Relaxed structures: Pnma YAlO3(001) on P2/c ScTaO4(110)

1 cell of YAlO3(001) on 1 of ScTaO4(110), with [100] along [001]; the film is strained by +1.2% and −3.9% in the plane and +0.9% along its normal. The learned potential PET-MAD placed the film on the substrate, for up to three pairs of terminations. DFT then relaxed up to 6 Å on each side of the interface, with the rest of the substrate held and the rest of the film rigid, and the same atoms of each slab alone.

The interface (14 Al, 82 O, 10 Sc, 10 Ta and 14 Y atoms), relaxed in r2SCAN+rVV10:
130
Lattice="5.1084 0 0 -0.1221 7.4342 0 0 0 50.4" pbc="T T F"
O 1.364 0.898 6.907
O 1.822 4.347 6.971
Sc 1.596 6.354 7.541
Ta 1.345 2.64 7.651
O 4.725 3.022 8.064
O 3.352 6.916 8.162
O 2.232 2.359 9.286
O 0.611 6.033 9.298
Sc 4.025 3.192 9.935
Ta 4.027 6.923 9.887
O 4.88 1.213 10.135
O 3.115 5.03 10.17
O 2.382 7.325 10.94
O 0.668 3.717 10.986
Sc 1.496 1.682 11.2
Ta 1.472 5.409 11.201
O 4.951 6.382 11.731
O 3.219 2.675 11.855
O 2.223 5.328 12.929
O 0.537 1.627 13.029
Ta 4.014 2.616 13.565
Sc 3.953 6.332 13.565
O 3.092 0.713 13.802
O 4.777 4.335 13.769
O 2.383 2.98 14.628
O 0.575 6.793 14.661
Ta 1.46 1.078 14.866
Sc 1.399 4.796 14.865
O 4.937 2.066 15.401
O 3.13 5.8 15.501
O 2.223 0.995 16.595
O 0.415 4.729 16.695
Sc 3.953 1.999 17.231
Ta 3.892 5.717 17.23
O 4.777 0.002 17.435
O 2.97 3.815 17.468
O 0.575 2.46 18.327
O 2.261 6.082 18.294
Sc 1.399 0.463 18.531
Ta 1.338 4.179 18.532
O 4.815 5.168 19.067
O 3.129 1.467 19.167
O 2.091 4.105 20.261
O 0.452 0.42 20.357
Ta 3.914 1.38 20.874
Sc 3.831 5.097 20.883
O 4.649 3.11 21.087
O 2.871 6.914 21.133
O 2.327 1.766 22.012
O 0.43 5.572 22.022
Sc 1.229 3.553 22.22
Ta 1.266 7.261 22.231
O 4.852 0.799 22.697
O 2.955 4.595 22.827
O 0.212 3.446 23.961
O 1.943 7.31 23.967
Sc 3.835 0.907 24.424
Ta 3.711 4.27 24.498
O 2.904 2.568 25.097
O 4.768 5.675 25.345
O 2.313 5.12 25.676
O 0.188 1.597 25.827
O 3.476 0.105 26.312
Y 1.168 7.156 26.417
Y 1.21 3.43 26.632
Al 3.667 5.696 26.871
Al 3.828 1.849 26.953
O 4.016 3.76 27.073
O 2.219 1.708 27.807
O 2.402 6 28.092
O 4.945 6.088 28.113
O 4.754 1.681 28.474
O 1.125 3.811 28.932
Y 3.663 0.035 29.432
Al 1.226 1.927 29.411
Al 1.193 5.662 29.389
Y 3.956 3.782 29.45
O 1.355 0.095 29.879
O 2.711 2.265 30.514
O 2.632 5.306 30.572
O 0.061 5.345 30.861
O 0.166 2.284 30.956
O 3.905 0.089 31.612
Al 3.792 1.949 32.041
Y 1.415 3.808 31.992
Al 3.732 5.666 32.041
Y 1.062 0.088 32.09
O 3.681 3.808 32.47
O 2.321 1.625 33.144
O 2.241 5.991 33.135
O 4.874 1.625 33.546
O 4.795 5.991 33.556
O 1.126 3.808 34.22
Y 3.616 0.088 34.6
Al 1.238 1.948 34.65
Al 1.177 5.666 34.65
Y 3.969 3.808 34.698
O 1.351 0.089 35.079
O 2.668 5.34 35.743
O 2.711 2.273 35.753
O 0.156 2.272 36.154
O 0.114 5.341 36.165
O 3.905 0.089 36.828
Y 1.415 3.808 37.208
Y 1.062 0.088 37.307
Al 3.792 1.949 37.257
Al 3.732 5.666 37.258
O 3.681 3.808 37.687
O 2.299 1.617 38.337
O 2.287 5.989 38.406
O 4.833 6.034 38.702
O 4.844 1.644 38.803
O 1.164 3.786 39.424
Y 3.643 0.08 39.889
Al 1.223 1.955 39.871
Y 3.892 3.819 39.904
Al 1.169 5.661 39.857
O 1.308 0.099 40.304
O 2.737 2.189 40.888
O -0.017 5.231 41.117
O 2.561 5.434 41.152
O 0.134 2.248 41.549
O 3.865 0.078 42.342
Y 1.23 0.218 42.546
Al 3.612 2.088 42.469
Al 4.03 5.628 42.472
Y 1.328 3.93 42.635
O 3.662 3.905 42.938
O 2.135 1.902 43.488
O 0.465 5.806 43.513

The strained slab of Pnma YAlO3(001) alone (14 Al, 42 O and 14 Y atoms), relaxed in r2SCAN+rVV10:
70
Lattice="5.1084 0 0 -0.1221 7.4342 0 0 0 32" pbc="T T F"
O 1.886 5.541 7.144
O 0.335 2.002 7.159
O 3.916 0.005 7.706
Y 1.024 7.42 8.004
Y 1.232 3.692 8.095
Al 3.97 1.822 8.177
Al 3.422 5.719 8.177
O 3.725 3.836 8.304
O 2.341 1.671 9.091
O 4.899 5.912 9.483
O 2.373 6.121 9.536
O 4.848 1.725 9.752
O 1.173 3.814 10.336
Y 3.705 0.09 10.752
Al 1.252 1.958 10.774
Y 3.937 3.835 10.751
Al 1.182 5.688 10.787
O 1.297 0.128 11.214
O 2.74 2.264 11.837
O 2.629 5.319 11.94
O 0.062 5.361 12.232
O 0.17 2.3 12.3
O 3.902 0.106 12.961
Y 1.412 3.825 13.342
Y 1.059 0.106 13.44
Al 3.789 1.966 13.391
Al 3.729 5.683 13.391
O 3.678 3.825 13.82
O 2.318 1.643 14.494
O 2.238 6.008 14.485
O 4.872 1.642 14.896
O 4.792 6.008 14.906
O 1.123 3.826 15.57
Y 3.613 0.106 15.95
Al 1.235 1.965 15.999
Y 3.966 3.825 16.048
Al 1.174 5.683 16
O 1.348 0.106 16.429
O 2.708 2.29 17.103
O 2.665 5.357 17.093
O 0.153 2.289 17.504
O 0.111 5.358 17.515
O 3.902 0.106 18.178
Al 3.789 1.966 18.607
Y 1.412 3.825 18.558
Al 3.729 5.683 18.608
Y 1.059 0.106 18.657
O 3.678 3.825 19.037
O 2.296 1.634 19.687
O 2.284 6.006 19.756
O 4.83 6.051 20.052
O 4.841 1.661 20.153
O 1.161 3.803 20.774
Y 3.64 0.098 21.239
Al 1.22 1.973 21.221
Al 1.166 5.678 21.207
Y 3.889 3.836 21.254
O 1.305 0.116 21.654
O 2.734 2.206 22.238
O -0.02 5.248 22.467
O 2.558 5.451 22.502
O 0.132 2.265 22.899
O 3.862 0.095 23.692
Al 3.609 2.106 23.819
Al 4.027 5.645 23.822
Y 1.227 0.235 23.896
Y 1.325 3.947 23.985
O 3.659 3.922 24.288
O 2.132 1.919 24.838
O 0.462 5.823 24.863

The interface (14 Al, 82 O, 10 Sc, 10 Ta and 14 Y atoms), relaxed in r2SCAN+rVV10:
130
Lattice="5.1084 0 0 -0.1221 7.4342 0 0 0 50.4" pbc="T T F"
O 1.364 0.898 6.635
O 1.822 4.347 6.698
Sc 1.596 6.354 7.268
Ta 1.345 2.64 7.379
O 4.725 3.022 7.791
O 3.352 6.916 7.889
O 2.232 2.359 9.013
O 0.611 6.033 9.026
Ta 4.027 6.923 9.615
Sc 4.025 3.192 9.663
O 4.88 1.213 9.863
O 3.115 5.03 9.897
O 0.668 3.717 10.714
O 2.382 7.325 10.667
Sc 1.496 1.682 10.928
Ta 1.472 5.409 10.929
O 4.951 6.382 11.459
O 3.219 2.675 11.583
O 2.223 5.328 12.657
O 0.537 1.627 12.757
Ta 4.014 2.616 13.292
Sc 3.953 6.332 13.293
O 3.092 0.713 13.53
O 4.777 4.335 13.497
O 2.383 2.98 14.356
O 0.575 6.793 14.389
Ta 1.46 1.078 14.593
Sc 1.399 4.796 14.593
O 4.937 2.066 15.129
O 3.13 5.8 15.229
O 2.223 0.995 16.323
O 0.415 4.729 16.422
Sc 3.953 1.999 16.959
Ta 3.892 5.717 16.958
O 4.777 0.002 17.163
O 2.97 3.815 17.196
O 2.261 6.082 18.021
O 0.575 2.46 18.054
Sc 1.399 0.463 18.258
Ta 1.338 4.179 18.259
O 4.815 5.168 18.795
O 3.129 1.467 18.895
O 2.137 4.128 19.972
O 0.415 0.396 20.09
Ta 3.901 1.387 20.611
Sc 3.873 5.098 20.645
O 4.699 3.081 20.807
O 2.873 6.891 20.908
O 2.257 1.761 21.634
O 0.473 5.577 21.743
Sc 1.34 3.592 21.876
Ta 1.233 7.309 21.938
O 4.767 0.808 22.492
O 3.11 4.391 22.57
O 0.53 3.598 23.725
O 1.846 7.38 23.678
Sc 3.812 0.489 24.231
Ta 3.971 4.068 24.238
O 3.133 2.44 24.823
O 3.689 5.897 24.823
O 4.641 0.61 26.179
O 4.601 4.015 26.277
O 1.025 6.041 26.903
Y 3.729 6.029 27.011
Y 3.532 2.297 27.128
Al 0.997 0.417 27.275
Al 0.955 4.232 27.312
O 1.21 2.317 27.431
O 2.625 0.23 28.178
O 2.561 4.416 28.194
O 0.07 0.227 28.797
O 0.021 4.423 28.828
O 3.711 2.325 29.408
Al 3.65 0.478 29.791
Y 0.872 2.327 29.826
Al 3.592 4.175 29.797
Y 1.222 6.058 29.751
O 3.462 6.046 30.18
O 2.152 0.776 30.872
O 2.109 3.877 30.884
O 4.701 0.777 31.334
O 4.652 3.875 31.337
O 0.922 6.043 31.973
Al 1.095 0.467 32.403
Y 3.412 2.325 32.353
Al 1.035 4.184 32.402
Y 3.765 6.044 32.452
O 1.146 2.324 32.832
O 2.586 0.142 33.496
O 2.506 4.507 33.505
O 0.032 0.141 33.917
O -0.047 4.507 33.908
O 3.701 2.324 34.581
Al 3.65 0.466 35.011
Al 3.589 4.184 35.011
Y 1.211 6.044 34.962
Y 0.858 2.324 35.06
O 3.476 6.043 35.44
O 2.159 0.792 36.104
O 2.116 3.86 36.114
O 4.713 0.792 36.526
O 4.671 3.86 36.516
O 0.922 6.043 37.19
Al 1.095 0.467 37.619
Y 3.412 2.325 37.57
Al 1.035 4.184 37.619
Y 3.765 6.044 37.668
O 1.146 2.324 38.048
O 2.594 0.146 38.694
O 2.513 4.504 38.707
O 0.03 0.125 39.134
O -0.05 4.523 39.12
O 3.733 2.323 39.795
Al 3.655 0.473 40.232
Al 3.6 4.18 40.236
Y 1.175 6.042 40.222
Y 0.858 2.325 40.264
O 3.438 6.045 40.672
O 2.13 0.751 41.229
O 2.1 3.882 41.246
O 4.742 0.738 41.779
O 4.715 3.927 41.758
O 0.844 6.053 42.719
Al 1.244 0.561 42.783
Al 1.195 4.113 42.785
Y 3.614 6.088 42.896
Y 3.611 2.355 43.048
O 0.89 2.338 43.329
O 2.769 0.409 43.773
O 2.728 4.295 43.767

The strained slab of Pnma YAlO3(001) alone (14 Al, 42 O and 14 Y atoms), relaxed in r2SCAN+rVV10:
70
Lattice="5.1084 0 0 -0.1221 7.4342 0 0 0 30.72" pbc="T T F"
O 4.532 0.524 6.601
O 4.462 4.089 6.602
O 1.204 6.038 7.03
Y 3.55 6.024 7.304
Y 3.58 2.296 7.469
Al 0.947 0.375 7.585
Al 0.876 4.266 7.582
O 1.215 2.319 7.651
O 2.553 0.207 8.588
O 2.466 4.435 8.602
O 0.059 0.18 9.133
O -0.026 4.487 9.119
O 3.74 2.326 9.692
Al 3.649 0.464 10.134
Y 0.905 2.33 10.135
Al 3.583 4.191 10.13
Y 1.211 6.048 10.118
O 3.451 6.047 10.561
O 2.163 0.806 11.228
O 2.121 3.854 11.239
O 4.71 0.789 11.666
O 4.668 3.87 11.653
O 0.925 6.047 12.322
Y 3.415 2.329 12.703
Al 1.098 0.471 12.752
Al 1.038 4.188 12.751
Y 3.768 6.048 12.801
O 1.149 2.328 13.181
O 2.589 0.146 13.846
O 2.509 4.511 13.855
O 0.035 0.145 14.266
O -0.044 4.511 14.257
O 3.704 2.328 14.931
Y 1.214 6.048 15.311
Al 3.653 0.47 15.36
Y 0.861 2.328 15.409
Al 3.592 4.188 15.36
O 3.479 6.047 15.79
O 2.162 0.796 16.453
O 2.119 3.864 16.463
O 4.716 0.796 16.876
O 4.674 3.864 16.865
O 0.925 6.047 17.539
Y 3.415 2.329 17.919
Al 1.098 0.471 17.969
Al 1.038 4.188 17.968
Y 3.768 6.048 18.018
O 1.149 2.328 18.398
O 2.597 0.15 19.043
O 2.516 4.508 19.057
O 0.033 0.129 19.483
O -0.047 4.527 19.47
O 3.736 2.327 20.144
Al 3.658 0.477 20.581
Y 0.861 2.329 20.613
Al 3.603 4.184 20.585
Y 1.178 6.046 20.571
O 3.441 6.049 21.022
O 2.132 0.755 21.578
O 2.103 3.886 21.596
O 4.745 0.742 22.129
O 4.718 3.931 22.107
Al 1.247 0.566 23.133
Al 1.198 4.117 23.135
O 0.847 6.057 23.068
Y 3.617 6.092 23.245
Y 3.614 2.359 23.398
O 0.893 2.342 23.678
O 2.772 0.413 24.122
O 2.731 4.3 24.116
